Relaxed structures: P63mc CdS(11-20) on R-3m RbYS2(10-14)

3 cells of CdS(11-20) on 4 of RbYS2(10-14), with [1-101] along [3-2-1-1]; the film is strained by +2.6% and −3.3% in the plane and +0.3% along its normal. The learned potential PET-MAD placed the film on the substrate, for up to three pairs of terminations. DFT then relaxed up to 6 Å on each side of the interface, with the rest of the substrate held and the rest of the film rigid, and the same atoms of each slab alone.

The interface (54 Cd, 28 Rb, 110 S and 28 Y atoms), relaxed in r2SCAN+rVV10:
220
Lattice="4.0475 8.9362 0 -12.1425 8.9362 0 0 0 51.2" pbc="T T F"
Rb -8.089 6.787 6.77
Rb -4.042 6.787 6.77
Rb 0.006 6.787 6.77
S -10.117 9.468 6.811
S -6.069 9.468 6.811
S -2.022 9.468 6.811
S 2.026 9.468 6.811
Rb -8.089 15.723 6.77
Y 0 2.256 7.246
S -2.022 4.167 7.235
Y -8.095 11.192 7.246
Y -4.048 11.192 7.246
Y 0 11.192 7.246
S -10.117 13.103 7.235
S -6.07 13.103 7.235
S -2.022 13.103 7.235
S 0.001 2.355 9.885
S -8.095 11.291 9.885
S -4.047 11.291 9.885
S 0.001 11.291 9.885
Y -2.024 4.265 9.994
Rb -10.117 8.656 9.986
Rb -6.069 8.656 9.986
Rb -2.022 8.656 9.986
Rb 2.026 8.656 9.986
Y -10.12 13.201 9.994
Y -6.072 13.201 9.994
Y -2.024 13.201 9.994
S -8.095 6.103 10.207
S -4.048 6.103 10.207
S 0 6.103 10.207
S -8.095 15.039 10.207
S -2.024 4.202 12.775
S -10.119 13.138 12.775
S -6.071 13.138 12.775
S -2.024 13.138 12.775
Rb 0 1.603 12.999
Y -8.095 6.071 12.999
Y -4.048 6.071 12.999
Y 0 6.071 12.999
Rb -8.095 10.54 12.999
Rb -4.048 10.54 12.999
Rb 0 10.54 12.999
Y -8.095 15.008 12.999
S -10.119 7.941 13.222
S -6.071 7.941 13.222
S -2.024 7.941 13.222
S 2.024 7.941 13.222
S -8.095 6.035 15.763
S -4.048 6.035 15.763
S 0 6.035 15.763
S -8.095 14.971 15.763
Rb -2.024 3.437 15.986
Y -10.119 7.905 15.986
Y -6.071 7.905 15.986
Y -2.024 7.905 15.986
Y 2.024 7.905 15.986
Rb -10.119 12.373 15.986
Rb -6.071 12.373 15.986
Rb -2.024 12.373 15.986
S 0 0.838 16.21
S -8.095 9.774 16.21
S -4.048 9.774 16.21
S 0 9.774 16.21
S -10.119 7.868 18.75
S -6.071 7.868 18.75
S -2.024 7.868 18.75
S 2.024 7.868 18.75
Y 0 0.802 18.974
Rb -4.048 5.27 18.974
Rb 0 5.27 18.974
Y -8.095 9.738 18.974
Y -4.048 9.738 18.974
Y 0 9.738 18.974
Rb -8.095 14.206 18.974
Rb -4.047 14.206 18.974
S -2.024 2.671 19.198
S -10.119 11.607 19.198
S -6.071 11.607 19.198
S -2.024 11.607 19.198
S -0.034 0.746 21.738
S -8.059 9.696 21.686
S -4.015 9.711 21.773
S -0.034 9.708 21.762
Y -10.141 11.489 21.932
Y -6.02 11.558 21.93
Rb -6.115 16.078 21.894
Y -2.04 2.6 21.992
Rb -6.022 7.139 21.981
Rb 2.034 7.118 22.047
Y -2.039 11.615 22.002
S -8.113 13.397 22.033
Rb -2.017 7.108 22.089
S -4.041 13.512 22.132
S 0 4.46 22.245
S -4.031 4.519 22.273
S -10.025 11.397 24.649
Y -8.023 13.362 24.635
S -6.006 11.621 24.673
S -2.078 2.53 24.754
Rb -8.121 8.922 24.76
S -2.153 11.707 24.775
Y 0.058 4.201 24.946
Y -4.18 13.639 24.872
Y -4.064 4.447 25.037
Rb -0.071 8.983 25
S -6.259 15.324 24.964
S 2.071 6.052 25.197
S -5.976 6.463 25.232
Rb -4.074 9.114 25.303
S -1.866 6.154 25.452
Rb 3.878 8.874 25.719
Cd -6.71 7.174 27.621
S 0.731 3.355 27.697
S -4.403 3.804 27.747
Cd 2.281 5.455 27.711
Cd -1.136 6.935 27.724
S -7.548 9.666 27.742
S -4.286 14.183 27.687
S -2.038 9.402 27.797
S 1.312 7.826 27.988
Cd -2.792 12.136 27.991
Cd -9.844 10.414 28.055
Cd 0.213 10.322 28.411
S -8.025 13.534 29.401
S -10.918 8.508 29.515
Cd -5.902 15.014 29.466
Cd -6.823 11.176 29.606
S -5.232 7.389 29.699
Cd -4.055 5.159 29.828
Cd -0.461 3.501 29.894
S -1.603 5.731 29.869
Cd -3.353 9.037 29.936
S -4.334 11.375 29.915
Cd 2.788 8.321 30.002
S -2.207 1.726 30.231
Cd -9.134 13.561 31.733
S -4.597 15.078 31.72
Cd -6.62 7.725 31.815
Cd -10.156 9.577 31.754
S -7.648 10.067 31.795
S 1.033 3.033 31.872
S -5.076 4.106 31.879
Cd -0.594 6.784 31.928
S 1.91 6.928 31.893
S -1.74 9.026 31.88
Cd -3.562 12.78 31.852
Cd 0.038 10.787 31.996
Cd -0.498 3.244 33.915
Cd -4.084 5.233 33.913
S -1.57 5.551 33.913
S -5.132 7.551 33.915
Cd 2.662 8.212 33.913
S -11.014 8.53 33.913
Cd -3.196 9.201 33.915
S 1.613 10.529 33.915
Cd -6.782 11.191 33.913
S -4.269 11.509 33.913
S -7.831 13.508 33.915
Cd -5.894 15.159 33.915
S 0.939 3.083 35.995
S -4.943 4.062 35.993
Cd -0.711 6.723 35.993
S 1.803 7.041 35.993
Cd -6.569 7.712 35.995
S -1.76 9.04 35.995
Cd -10.155 9.701 35.993
S -7.641 10.019 35.993
Cd 0.177 10.691 35.995
Cd -3.409 12.68 35.993
Cd -9.267 13.669 35.995
S -4.458 14.998 35.995
Cd -0.498 3.244 38.075
Cd -4.084 5.233 38.073
S -1.57 5.551 38.073
S -5.132 7.551 38.075
Cd 2.662 8.212 38.073
S -11.014 8.53 38.073
Cd -3.196 9.201 38.075
S 1.613 10.529 38.075
Cd -6.782 11.191 38.073
S -4.269 11.509 38.073
S -7.831 13.508 38.075
Cd -5.894 15.159 38.075
Cd -0.707 6.759 40.103
Cd -6.611 7.728 40.1
Cd -10.151 9.738 40.103
Cd 0.135 10.707 40.1
Cd -3.405 12.716 40.103
Cd -9.309 13.685 40.1
S 0.909 3.101 40.179
S -4.938 4.095 40.174
S 1.808 7.074 40.174
S -1.79 9.058 40.179
S -7.636 10.052 40.174
S -4.488 15.016 40.179
S -1.553 5.579 42.188
S -5.171 7.559 42.187
S -10.997 8.558 42.188
S 1.575 10.537 42.187
S -4.251 11.537 42.188
S -7.869 13.516 42.187
Cd -0.528 3.242 42.312
Cd -4.079 5.252 42.306
Cd 2.667 8.231 42.306
Cd -3.226 9.2 42.312
Cd -6.777 11.209 42.306
Cd -5.925 15.157 42.312
Cd -0.464 7.149 43.806
Cd -7.068 7.815 43.797
Cd -9.909 10.128 43.806
Cd -0.322 10.793 43.797
Cd -3.163 13.107 43.806
Cd -9.767 13.772 43.797
S 0.793 3.08 44.43
S -4.846 4.179 44.433
S 1.9 7.158 44.433
S -1.905 9.037 44.43
S -7.544 10.137 44.433
S -4.604 14.995 44.43

The strained slab of P63mc CdS(11-20) alone (54 Cd and 54 S atoms), relaxed in r2SCAN+rVV10:
108
Lattice="4.0475 8.9362 0 -12.1425 8.9362 0 0 0 30.24" pbc="T T F"
S 0.797 3.077 6.685
S -4.84 4.183 6.681
S 1.906 7.161 6.681
S -1.901 9.035 6.685
S -7.538 10.14 6.681
S -4.6 14.992 6.685
Cd -0.457 7.153 7.315
Cd -7.066 7.817 7.311
Cd -9.901 10.132 7.315
Cd -0.32 10.796 7.311
Cd -3.156 13.11 7.315
Cd -9.764 13.774 7.311
Cd -0.52 3.238 8.805
Cd -4.069 5.252 8.808
Cd 2.677 8.231 8.808
Cd -3.219 9.195 8.805
Cd -6.767 11.209 8.808
Cd -5.917 15.153 8.805
S -1.545 5.576 8.926
S -5.168 7.558 8.925
S -10.989 8.555 8.926
S 1.578 10.536 8.925
S -4.243 11.534 8.926
S -7.867 13.515 8.925
S 0.913 3.092 10.939
S -4.932 4.088 10.935
S 1.813 7.066 10.935
S -1.785 9.05 10.939
S -7.631 10.045 10.935
S -4.483 15.007 10.939
Cd -0.7 6.749 11.015
Cd -6.605 7.718 11.012
Cd -10.144 9.727 11.015
Cd 0.141 10.697 11.012
Cd -3.399 12.706 11.015
Cd -9.303 13.676 11.012
Cd -0.496 3.23 13.041
Cd -4.082 5.22 13.039
S -1.569 5.538 13.039
S -5.131 7.537 13.04
Cd 2.664 8.199 13.039
S -11.013 8.516 13.039
Cd -3.195 9.188 13.041
S 1.615 10.516 13.04
Cd -6.781 11.177 13.039
S -4.267 11.495 13.039
S -7.829 13.495 13.04
Cd -5.893 15.145 13.041
S 0.94 3.069 15.121
S -4.942 4.048 15.119
Cd -0.709 6.709 15.119
S 1.804 7.027 15.119
Cd -6.567 7.698 15.121
S -1.758 9.027 15.121
Cd -10.153 9.688 15.119
S -7.64 10.006 15.119
Cd 0.178 10.677 15.121
Cd -3.408 12.667 15.119
Cd -9.266 13.656 15.121
S -4.456 14.984 15.121
Cd -0.496 3.23 17.201
Cd -4.082 5.22 17.199
S -1.569 5.538 17.199
S -5.131 7.537 17.201
Cd 2.664 8.199 17.199
S -11.013 8.516 17.199
Cd -3.195 9.188 17.201
S 1.615 10.516 17.201
Cd -6.781 11.177 17.199
S -4.267 11.495 17.199
S -7.829 13.495 17.201
Cd -5.893 15.145 17.201
Cd -0.705 6.745 19.229
Cd -6.609 7.714 19.226
Cd -10.149 9.724 19.229
Cd 0.137 10.693 19.226
Cd -3.404 12.703 19.229
Cd -9.307 13.672 19.226
S 0.91 3.087 19.305
S -4.936 4.081 19.3
S 1.81 7.06 19.3
S -1.788 9.045 19.305
S -7.635 10.039 19.3
S -4.486 15.002 19.305
S -1.551 5.566 21.314
S -5.169 7.545 21.313
S -10.995 8.544 21.314
S 1.577 10.524 21.313
S -4.25 11.523 21.314
S -7.867 13.503 21.313
Cd -0.526 3.229 21.437
Cd -4.077 5.238 21.432
Cd 2.669 8.217 21.432
Cd -3.225 9.186 21.437
Cd -6.775 11.196 21.432
Cd -5.923 15.144 21.437
Cd -0.463 7.136 22.932
Cd -7.066 7.801 22.923
Cd -9.907 10.115 22.932
Cd -0.321 10.78 22.923
Cd -3.161 13.093 22.932
Cd -9.765 13.759 22.923
S 0.795 3.066 23.556
S -4.844 4.166 23.559
S 1.902 7.145 23.559
S -1.904 9.024 23.556
S -7.542 10.123 23.559
S -4.602 14.981 23.556
